Relaxed structures: P63/mmc LiO(11-20) on Ia-3 Lu2O3(110)

2 cells of LiO(11-20) on 1 of Lu2O3(110), with [1-101] along [1-1-1]; the film is strained by −4.3% and −4.7% in the plane and +1.6% along its normal. The learned potential PET-MAD placed the film on the substrate, for up to three pairs of terminations. DFT then relaxed up to 6 Å on each side of the interface, with the rest of the substrate held and the rest of the film rigid, and the same atoms of each slab alone.

The interface (88 Li, 40 Lu and 148 O atoms), relaxed in r2SCAN+rVV10:
276
Lattice="8.8676 0 0 -2.9559 8.3605 0 0 0 48" pbc="T T F"
O 4.967 0.748 6.876
Lu 1.667 4.94 6.949
O 5.231 7.742 6.878
O 3.803 4.956 6.955
O -0.438 5.33 7.044
Lu 4.214 2.812 7.142
O 1.951 2.932 7.218
Lu -1.708 7.018 7.162
Lu 7.052 1.133 7.322
O 6.278 3.157 7.269
Lu 4.241 6.384 8.455
O -0.742 8.266 8.486
O 1.949 6.173 8.616
Lu -1.437 4.136 8.707
O -0.464 2.188 8.771
Lu 1.444 8.334 8.79
O 6.373 6.112 8.885
O 6.568 0.085 9.147
Lu 1.635 1.945 9.088
O 3.904 2.103 9.132
Lu -1.287 7.152 10.449
O 6.369 3.146 10.497
O 3.954 5.439 10.47
O -0.446 5.077 10.59
Lu 7.564 1.327 10.66
O 1.973 3.367 10.75
Lu 1.678 5.506 10.682
O 0.82 0.745 10.847
O 0.807 7.6 10.833
Lu 4.249 3.291 10.898
O 3.788 8.356 12.171
Lu 7.194 4.319 12.251
O -2.252 6.504 12.256
O 3.659 1.77 12.406
Lu 1.478 2.09 12.491
Lu 4.434 6.27 12.491
O -0.704 2.41 12.576
O 2.252 6.037 12.726
Lu 1.674 8.222 12.731
O 5.079 4.185 12.811
Lu 7.586 0.906 14.061
O 2.123 3.41 14.137
O -0.832 4.946 14.145
O 0.971 0.819 14.222
Lu 4.238 2.858 14.301
Lu -1.674 7.038 14.301
O 0.449 7.459 14.38
O 5.463 1.048 14.465
Lu 1.282 5.364 14.541
O 4.941 7.134 14.457
O 5.208 4.094 15.791
O 7.896 2.046 15.876
Lu 1.282 2.229 15.871
O 2.507 6.411 16.026
Lu 4.434 0 16.111
Lu -1.478 4.18 16.111
O 3.405 1.95 16.196
O -1.985 6.315 16.346
O 0.703 4.267 16.431
Lu 4.63 6.132 16.351
Lu 4.63 2.997 17.681
O 5.463 0.901 17.842
O 0.971 1.226 17.765
O 0.449 7.312 17.757
Lu 7.586 1.322 17.921
Lu 1.674 5.503 17.921
O 4.941 7.541 18
O 6.744 3.414 18.077
O 3.788 4.951 18.085
Lu -1.674 7.454 18.161
O 0.854 4.198 19.442
Lu 4.212 0.148 19.494
O 3.673 2.354 19.523
O 6.619 5.926 19.643
Lu 1.497 2.094 19.701
Lu 4.44 6.251 19.741
O 8.189 1.883 19.939
Lu -1.252 4.039 19.947
O 2.257 6.604 19.861
O -0.862 8.356 19.981
O 5.006 0.813 21.377
Lu 1.715 5.109 21.384
O 5.103 7.571 21.385
O 3.938 5.016 21.516
Lu 4.22 2.854 21.621
O 6.369 3.286 21.649
Lu -1.667 7.004 21.555
Lu 7.167 1.181 21.746
O 1.999 2.968 21.692
O -0.426 5.196 21.74
O 2.355 0.007 22.661
Lu 4.281 6.533 23.14
O -0.494 2.159 23.324
Lu -1.452 4.146 23.273
O 2.06 6.159 23.317
Lu 1.447 8.255 23.287
O 6.526 0.169 23.405
Lu 1.64 1.785 23.384
O 6.4 6.103 23.516
O 3.803 2.099 23.779
Li 6.175 1.406 24.932
Li 3.243 3.605 25.087
Li -0.411 2.262 25.238
O 1.225 3.223 25.209
O 6.09 3.752 25.161
O -0.004 4.109 25.19
O 4.815 4.572 25.274
Li 6.267 5.648 25.312
Li 2.395 6.155 25.272
O 0.13 7.972 25.334
O 1.841 0.471 25.372
O 4.014 7.14 25.445
Li 5.907 7.997 25.4
Li 3.555 1.38 25.492
Li 0.015 6.045 25.459
O 2.758 7.961 25.608
O 7.309 1.875 26.726
O -0.31 1.018 26.793
Li 5.02 3.457 26.811
Li 1.524 1.764 26.931
O 3.348 2.542 26.936
Li 7.395 3.869 26.851
Li 1.027 4.155 26.869
O 2.584 5.155 26.929
O -1.365 5.847 26.851
Li 4.387 5.902 26.914
O 6.268 6.716 26.892
Li -0.972 7.716 26.921
Li 6.897 0.02 26.954
O 4.569 1.641 26.994
O 1.334 6.004 26.962
Li 1.507 7.973 27.02
Li -0.515 2.074 28.437
Li 2.984 3.842 28.449
O 1.842 0.446 28.499
Li 3.457 1.416 28.512
Li 5.88 1.773 28.501
O 1.119 3.054 28.473
O 6.056 3.741 28.452
O -0.122 3.925 28.459
O 4.818 4.611 28.477
Li 6.423 5.598 28.473
Li 0.019 5.905 28.497
Li 2.478 6.261 28.495
O 4.092 7.25 28.511
O 0.104 7.905 28.506
Li 5.929 8.009 28.507
O 2.867 8.139 28.542
O 8.503 0.954 30.067
O 4.543 1.632 30.066
Li 1.489 1.752 30.068
O 7.305 1.87 30.069
O 3.346 2.549 30.069
Li 4.952 3.509 30.068
Li 7.403 3.84 30.069
Li 0.984 4.176 30.068
O 2.592 5.134 30.067
O -1.369 5.812 30.066
Li 4.445 5.932 30.068
O 1.393 6.05 30.069
O 6.302 6.729 30.069
Li -0.959 7.689 30.068
Li 1.491 8.021 30.069
Li 3.94 8.356 30.068
O 1.869 0.459 31.645
Li 3.474 1.419 31.644
Li 5.925 1.75 31.645
Li -0.493 2.086 31.644
O 1.114 3.044 31.643
O 6.021 3.722 31.642
Li 2.967 3.842 31.644
O -0.085 3.96 31.645
O 4.824 4.639 31.645
Li 6.43 5.599 31.644
Li 0.013 5.93 31.645
Li 2.462 6.266 31.644
O 4.07 7.224 31.643
O 0.109 7.903 31.642
Li 5.923 8.022 31.644
O 2.871 8.14 31.645
O 8.503 0.954 33.218
O 4.543 1.632 33.218
Li 1.489 1.752 33.22
O 7.305 1.87 33.221
O 3.346 2.549 33.221
Li 4.952 3.509 33.219
Li 7.403 3.84 33.22
Li 0.984 4.176 33.22
O 2.592 5.134 33.218
O -1.369 5.812 33.218
Li 4.445 5.932 33.22
O 1.393 6.05 33.221
O 6.302 6.729 33.221
Li -0.959 7.689 33.219
Li 1.491 8.021 33.22
Li 3.94 8.356 33.22
O 1.869 0.459 34.796
Li 3.474 1.419 34.795
Li 5.925 1.75 34.796
Li -0.493 2.086 34.795
O 1.114 3.044 34.794
O 6.021 3.722 34.793
Li 2.967 3.842 34.795
O -0.085 3.96 34.797
O 4.824 4.639 34.796
Li 6.43 5.599 34.795
Li 0.013 5.93 34.796
Li 2.462 6.266 34.795
O 4.07 7.224 34.794
O 0.109 7.903 34.793
Li 5.923 8.022 34.795
O 2.871 8.14 34.797
O 8.503 0.954 36.37
O 4.543 1.632 36.369
Li 1.489 1.752 36.371
O 7.305 1.87 36.372
O 3.346 2.549 36.372
Li 4.952 3.509 36.371
Li 7.403 3.84 36.372
Li 0.984 4.176 36.371
O 2.592 5.134 36.37
O -1.369 5.812 36.369
Li 4.445 5.932 36.371
O 1.393 6.05 36.372
O 6.302 6.729 36.372
Li -0.959 7.689 36.371
Li 1.491 8.021 36.372
Li 3.94 8.356 36.371
O 1.841 0.426 37.93
Li 3.457 1.399 37.941
Li 5.926 1.75 37.896
Li -0.474 2.104 37.941
O 1.139 3.079 37.927
O 6.026 3.721 37.927
Li 2.969 3.84 37.908
O -0.089 3.964 37.93
O 4.797 4.606 37.93
Li 6.412 5.579 37.941
Li 0.015 5.931 37.896
Li 2.482 6.284 37.941
O 4.095 7.259 37.927
O 0.114 7.901 37.927
Li 5.925 8.021 37.908
O 2.867 8.144 37.93
Li 6.924 0.026 39.486
O -0.312 1.036 39.543
O 4.515 1.599 39.541
O 7.335 1.908 39.542
O 3.293 2.467 39.546
Li 4.928 3.477 39.488
Li 7.405 3.842 39.537
Li 1.012 4.207 39.486
O 2.644 5.216 39.543
O -1.397 5.779 39.541
O 1.423 6.088 39.542
O 6.249 6.647 39.546
Li -0.984 7.658 39.488
Li 1.494 8.022 39.537
Li 1.491 1.75 39.551
Li 4.447 5.93 39.551
Li 5.926 1.751 40.857
Li 2.97 3.844 40.868
Li 0.014 5.932 40.857
Li 5.926 8.024 40.868
O 1.759 0.303 41.069
Li 3.329 1.207 41.12
Li -0.351 2.302 41.117
O 1.224 3.201 41.063
O 5.947 3.608 41.063
O -0.008 4.077 41.063
O 4.715 4.484 41.069
Li 6.285 5.387 41.12
Li 2.605 6.482 41.117
O 4.18 7.381 41.063
O 0.035 7.788 41.063
O 2.948 8.258 41.063

The strained slab of P63/mmc LiO(11-20) alone (88 Li and 88 O atoms), relaxed in r2SCAN+rVV10:
176
Lattice="8.8676 0 0 -2.9559 8.3605 0 0 0 30.24" pbc="T T F"
Li 3.324 1.21 7.174
Li -0.362 2.278 7.175
Li 6.28 5.39 7.174
Li 2.594 6.458 7.175
O 1.752 0.31 7.26
O 1.206 3.182 7.26
O 5.945 3.611 7.262
O -0.033 4.058 7.263
O 4.708 4.49 7.26
O 4.162 7.362 7.26
O 0.034 7.792 7.262
O 2.922 8.238 7.263
Li 2.957 3.835 7.449
Li 5.913 8.015 7.449
Li 5.913 1.745 7.456
Li 0.001 5.925 7.456
Li 6.906 0.015 8.836
O -0.323 1.027 8.774
O 4.508 1.591 8.777
Li 1.479 1.746 8.758
O 7.316 1.897 8.779
O 3.281 2.464 8.775
Li 4.918 3.475 8.836
Li 7.389 3.834 8.765
Li 0.994 4.196 8.836
O 2.633 5.207 8.774
O -1.403 5.771 8.777
Li 4.435 5.926 8.758
O 1.404 6.078 8.779
O 6.237 6.644 8.775
Li -0.994 7.656 8.836
Li 1.478 8.015 8.765
O 1.829 0.42 10.408
Li 3.445 1.392 10.382
Li 5.912 1.745 10.424
Li -0.487 2.097 10.382
O 1.129 3.07 10.408
O 6.017 3.714 10.407
Li 2.957 3.835 10.412
O -0.104 3.955 10.409
O 4.785 4.6 10.408
Li 6.401 5.572 10.382
Li 0 5.925 10.424
Li 2.468 6.277 10.382
O 4.085 7.25 10.408
O 0.106 7.894 10.407
Li 5.913 8.015 10.412
O 2.851 8.136 10.409
O 8.492 0.947 11.971
O 4.531 1.625 11.97
Li 1.478 1.745 11.972
O 7.293 1.863 11.974
O 3.335 2.542 11.973
Li 4.941 3.502 11.972
Li 7.391 3.833 11.973
Li 0.973 4.169 11.972
O 2.58 5.127 11.971
O -1.38 5.806 11.97
Li 4.433 5.925 11.972
O 1.382 6.043 11.974
O 6.291 6.723 11.973
Li -0.971 7.682 11.972
Li 1.479 8.014 11.973
Li 3.929 8.35 11.972
O 1.857 0.452 13.549
Li 3.463 1.412 13.548
Li 5.913 1.743 13.549
Li -0.505 2.079 13.548
O 1.102 3.037 13.547
O 6.009 3.715 13.546
Li 2.955 3.835 13.548
O -0.096 3.953 13.549
O 4.813 4.633 13.549
Li 6.419 5.592 13.548
Li 0.001 5.923 13.549
Li 2.451 6.259 13.548
O 4.058 7.217 13.547
O 0.098 7.896 13.546
Li 5.911 8.015 13.548
O 2.86 8.133 13.549
O 8.492 0.947 15.123
O 4.531 1.625 15.122
Li 1.478 1.745 15.124
O 7.293 1.863 15.125
O 3.335 2.542 15.125
Li 4.941 3.502 15.124
Li 7.391 3.833 15.124
Li 0.973 4.169 15.124
O 2.58 5.127 15.123
O -1.38 5.806 15.122
Li 4.433 5.925 15.124
O 1.382 6.043 15.125
O 6.291 6.723 15.125
Li -0.971 7.682 15.124
Li 1.479 8.014 15.124
Li 3.929 8.35 15.124
O 1.857 0.452 16.7
Li 3.463 1.412 16.699
Li 5.913 1.743 16.7
Li -0.505 2.079 16.699
O 1.102 3.037 16.698
O 6.009 3.715 16.697
Li 2.955 3.835 16.699
O -0.096 3.953 16.701
O 4.813 4.633 16.7
Li 6.419 5.592 16.699
Li 0.001 5.923 16.7
Li 2.451 6.259 16.699
O 4.058 7.217 16.698
O 0.098 7.896 16.697
Li 5.911 8.015 16.699
O 2.86 8.133 16.701
O 8.492 0.947 18.274
O 4.531 1.625 18.273
Li 1.478 1.745 18.275
O 7.293 1.863 18.276
O 3.335 2.542 18.276
Li 4.941 3.502 18.275
Li 7.391 3.833 18.276
Li 0.973 4.169 18.275
O 2.58 5.127 18.274
O -1.38 5.806 18.273
Li 4.433 5.925 18.275
O 1.382 6.043 18.276
O 6.291 6.723 18.276
Li -0.971 7.682 18.275
Li 1.479 8.014 18.276
Li 3.929 8.35 18.275
O 1.83 0.419 19.834
Li 3.445 1.392 19.845
Li 5.915 1.743 19.8
Li -0.486 2.097 19.845
O 1.127 3.072 19.831
O 6.014 3.714 19.831
Li 2.958 3.833 19.812
O -0.101 3.957 19.834
O 4.786 4.599 19.834
Li 6.401 5.572 19.845
Li 0.003 5.924 19.8
Li 2.47 6.277 19.845
O 4.083 7.253 19.831
O 0.102 7.894 19.831
Li 5.913 8.014 19.812
O 2.855 8.137 19.834
Li 6.912 0.02 21.39
O -0.323 1.029 21.447
O 4.503 1.592 21.445
O 7.323 1.901 21.447
O 3.281 2.46 21.45
Li 4.916 3.47 21.392
Li 7.394 3.835 21.441
Li 1 4.2 21.39
O 2.633 5.21 21.447
O -1.409 5.772 21.445
O 1.411 6.081 21.447
O 6.237 6.64 21.45
Li -0.996 7.651 21.392
Li 1.482 8.015 21.441
Li 1.479 1.743 21.455
Li 4.435 5.923 21.455
Li 5.914 1.744 22.761
Li 2.958 3.837 22.772
Li 0.002 5.925 22.761
Li 5.914 8.017 22.772
O 1.748 0.296 22.973
Li 3.318 1.2 23.024
Li -0.363 2.295 23.021
O 1.212 3.194 22.968
O 5.935 3.601 22.967
O -0.019 4.071 22.967
O 4.704 4.477 22.973
Li 6.274 5.38 23.024
Li 2.593 6.476 23.021
O 4.168 7.374 22.968
O 0.023 7.781 22.967
O 2.937 8.251 22.967

The interface (88 Li, 40 Lu and 148 O atoms), relaxed in r2SCAN+rVV10:
276
Lattice="8.8676 0 0 -2.9559 8.3605 0 0 0 48" pbc="T T F"
O 0.826 4.126 6.749
O 3.718 2.289 6.833
Lu 4.181 0.213 6.979
O 6.438 5.718 6.971
O 2.374 6.754 6.99
Lu 1.488 2.146 7.153
Lu 4.46 6.322 7.19
O 8.203 1.874 7.34
Lu -1.201 4.028 7.331
O 2.187 0.006 7.373
Lu 1.667 5.172 8.421
O 3.911 5.049 8.732
O 5.08 7.588 8.703
O 5.077 0.771 8.76
Lu 4.254 2.891 8.836
Lu -1.661 7.018 8.751
O 1.996 2.998 9.031
O 6.369 3.281 8.998
O -0.438 5.22 8.988
Lu 7.225 1.225 9.095
O 1.968 6.208 10.429
O -0.718 8.261 10.351
Lu 4.228 6.411 10.478
O -0.435 2.232 10.623
Lu -1.466 4.191 10.695
Lu 1.472 8.357 10.71
O 6.359 6.129 10.77
Lu 1.685 1.959 10.923
O 3.935 2.155 10.929
O 6.63 0.071 11.035
Lu -1.282 7.177 12.281
O 6.361 3.132 12.357
O -0.449 5.082 12.442
O 3.927 5.407 12.365
Lu 7.586 1.322 12.521
Lu 1.674 5.503 12.521
O 1.985 3.361 12.6
O 0.832 0.77 12.685
O 0.832 7.595 12.677
Lu 4.238 3.274 12.761
O 3.788 8.356 14.011
Lu 7.194 4.319 14.091
O -2.252 6.504 14.096
O 3.659 1.77 14.246
Lu 1.478 2.09 14.331
Lu 4.434 6.27 14.331
O -0.704 2.41 14.416
O 2.252 6.037 14.566
Lu 1.674 8.222 14.571
O 5.079 4.185 14.651
Lu 7.586 0.906 15.901
O 2.123 3.41 15.977
O -0.832 4.946 15.985
O 0.971 0.819 16.062
Lu 4.238 2.858 16.141
Lu -1.674 7.038 16.141
O 0.449 7.459 16.22
O 5.463 1.048 16.305
O 4.941 7.134 16.297
Lu 1.282 5.364 16.381
O 5.208 4.094 17.631
O 7.896 2.046 17.716
Lu 1.282 2.229 17.711
O 2.507 6.411 17.866
Lu 4.434 0 17.951
O 3.405 1.95 18.036
Lu -1.478 4.18 17.951
Lu 4.63 6.132 18.191
O -1.985 6.315 18.186
O 0.703 4.267 18.271
Lu 4.596 2.958 19.525
O 0.948 1.275 19.605
O 0.424 7.282 19.598
O 5.446 0.879 19.661
Lu 7.549 1.308 19.743
Lu 1.692 5.509 19.751
O 4.995 7.549 19.818
O 3.814 4.957 19.875
O 6.728 3.42 19.95
Lu -1.675 7.511 19.986
O 3.558 2.282 21.264
Lu 4.133 0.015 21.433
O 0.718 4.308 21.448
Lu 4.474 6.296 21.539
O 2.382 6.599 21.518
Lu 1.452 2.178 21.616
O 6.735 5.998 21.648
O 8.143 1.837 21.794
Lu -1.389 3.973 21.821
O 1.947 0.13 21.868
O 5.279 0.937 22.834
O 3.956 4.791 22.831
Lu 1.818 5.232 23.105
Lu 4.239 2.774 23.277
Lu -1.582 7.192 23.371
Lu 7.149 1.099 23.505
O 0.536 6.922 23.535
O 4.996 7.364 23.541
O 2.047 2.894 23.632
O 6.52 3.26 23.622
Li 4.821 5.484 24.297
O 0.925 0.281 25.262
O -0.307 1.157 25.333
O 2.626 5.359 25.285
O -1.422 5.928 25.284
Li 2.677 1.098 25.442
O 4.552 1.835 25.393
Li 6.064 3.065 25.438
Li 2.188 3.487 25.382
O -0.229 5.007 25.39
Li 0.289 6.761 25.351
Li 5.238 7.647 25.432
O 5.807 1.007 25.479
Li -0.314 3.141 25.482
O 3.802 4.413 25.487
Li 2.653 7.385 25.475
O 1.081 3.227 26.936
Li -1.397 4.908 26.9
O 1.31 7.199 26.921
Li -1.74 7.27 26.941
O 4.025 7.459 26.944
O 0.07 8.062 26.885
Li 4.636 0.723 26.981
Li 7.064 1.077 27.03
Li 0.683 1.353 26.961
O 2.302 2.336 26.966
O 7.221 3.015 27.025
Li 4.135 3.14 27.026
Li 1.156 5.198 26.978
Li 3.725 5.552 26.956
O 5.27 6.595 26.976
O 5.965 3.855 27.1
O 0.834 0.264 28.549
Li -0.323 3.149 28.538
O -0.179 5.13 28.549
O 2.536 5.317 28.53
O -1.418 6 28.526
Li 0.211 6.979 28.536
Li 2.666 7.301 28.549
O 5.718 0.928 28.575
Li 2.643 1.037 28.582
O 8.464 1.14 28.55
O 4.467 1.786 28.572
Li 6.1 2.77 28.601
Li 2.144 3.464 28.552
O 3.778 4.452 28.567
Li 5.626 5.207 28.564
Li 5.121 7.644 28.557
Li 4.635 0.707 30.14
Li 7.089 1.036 30.14
Li 0.675 1.369 30.14
O 2.306 2.379 30.141
Li 4.131 3.128 30.141
O 7.222 3.053 30.141
O 1.043 3.203 30.139
O 5.958 3.876 30.138
Li -1.277 4.887 30.14
Li 1.177 5.217 30.14
Li 3.631 5.549 30.14
O 5.262 6.559 30.141
O 1.31 7.234 30.141
Li -1.781 7.308 30.141
O 3.999 7.383 30.139
O 0.047 8.056 30.138
O 0.828 0.289 31.717
Li 2.653 1.038 31.716
O 5.744 0.963 31.717
O 8.433 1.113 31.715
O 4.48 1.786 31.714
Li 6.113 2.797 31.715
Li -0.301 3.127 31.716
Li 2.153 3.459 31.716
O 3.784 4.469 31.717
O -0.168 5.143 31.717
Li 5.609 5.218 31.716
O 2.521 5.293 31.715
O -1.431 5.966 31.714
Li 0.201 6.977 31.715
Li 2.655 7.307 31.716
Li 5.109 7.639 31.716
Li 4.635 0.707 33.291
Li 7.089 1.036 33.291
Li 0.675 1.369 33.291
O 2.306 2.379 33.293
Li 4.131 3.128 33.292
O 7.222 3.053 33.292
O 1.043 3.203 33.29
O 5.958 3.876 33.289
Li -1.277 4.887 33.291
Li 1.177 5.217 33.291
Li 3.631 5.549 33.291
O 5.262 6.559 33.293
O 1.31 7.234 33.292
Li -1.781 7.308 33.292
O 3.999 7.383 33.29
O 0.047 8.056 33.289
O 0.828 0.289 34.868
Li 2.653 1.038 34.868
O 5.744 0.963 34.868
O 8.433 1.113 34.866
O 4.48 1.786 34.865
Li 6.113 2.797 34.867
Li -0.301 3.127 34.867
Li 2.153 3.459 34.867
O 3.784 4.469 34.868
O -0.168 5.143 34.868
Li 5.609 5.218 34.868
O 2.521 5.293 34.866
O -1.431 5.966 34.865
Li 0.201 6.977 34.867
Li 2.655 7.307 34.867
Li 5.109 7.639 34.867
Li 4.635 0.707 36.443
Li 7.089 1.036 36.443
Li 0.675 1.369 36.443
O 2.306 2.379 36.444
Li 4.131 3.128 36.444
O 7.222 3.053 36.444
O 1.043 3.203 36.442
O 5.958 3.876 36.441
Li -1.277 4.887 36.443
Li 1.177 5.217 36.443
Li 3.631 5.549 36.443
O 5.262 6.559 36.444
O 1.31 7.234 36.444
Li -1.781 7.308 36.444
O 3.999 7.383 36.442
O 0.047 8.056 36.441
O 0.833 0.286 38.002
O 5.721 0.926 38.002
Li 2.653 1.039 37.968
O 8.457 1.148 37.998
O 4.477 1.79 37.999
Li 6.101 2.774 38.012
Li -0.303 3.128 37.979
Li 2.164 3.483 38.012
O 3.789 4.466 38.002
O -0.19 5.107 38.002
Li 5.609 5.219 37.968
O 2.546 5.329 37.998
O -1.434 5.97 37.999
Li 0.189 6.954 38.012
Li 2.653 7.308 37.979
Li 5.12 7.663 38.012
Li 4.614 0.673 39.56
Li 7.087 1.037 39.623
Li 0.695 1.405 39.558
O 2.332 2.42 39.614
O 7.162 2.975 39.617
Li 4.132 3.131 39.608
O 1.103 3.28 39.615
O 5.936 3.838 39.612
Li -1.298 4.853 39.56
Li 1.175 5.218 39.623
Li 3.651 5.585 39.558
O 5.288 6.6 39.614
O 1.25 7.155 39.617
Li -1.78 7.311 39.608
O 4.059 7.461 39.615
O 0.024 8.018 39.612
Li 2.654 1.039 40.929
Li -0.3 3.13 40.94
Li 5.61 5.219 40.929
Li 2.656 7.31 40.94
O 0.913 0.4 41.134
O 5.633 0.808 41.141
O -0.324 1.27 41.135
O 4.397 1.677 41.135
O 3.869 4.58 41.134
O -0.278 4.989 41.141
O 2.632 5.45 41.135
O -1.514 5.858 41.135
Li 5.962 2.59 41.192
Li 2.31 3.665 41.189
Li 0.05 6.77 41.192
Li 5.266 7.845 41.189
